Relaxed structures: Ni2In3 with Au on 4 of 8 Ni sites and Zn on 6 of 12 In sites

The cell and atoms relaxed within their starting symmetry. The learned potential PET-MAD chose the sites of any additives.

The crystal (Au2In3Ni2Zn3), relaxed in r2SCAN:
{"group": "Cm", "cell": {"a": 13.091, "b": 4.267, "c": 7.522, "beta": 124.42}, "sites": [["Au", "2a", 0.072, 0.5, 0.2302], ["Au", "2a", 0.4242, 0.5, 0.2548], ["In", "2a", 0.1727, 0.5, 0.9785], ["In", "2a", 0.1866, 0, 0.5493], ["In", "2a", 0.3305, 0.5, 0.5089], ["Ni", "2a", 0.0696, 0, 0.7367], ["Ni", "2a", 0.4325, 0, 0.7694], ["Zn", "2a", 0.322, 0, 0.9826], ["Zn", "2a", 0.4907, 0.5, 0.9727], ["Zn", "2a", 0.4992, 0, 0.5169]]}
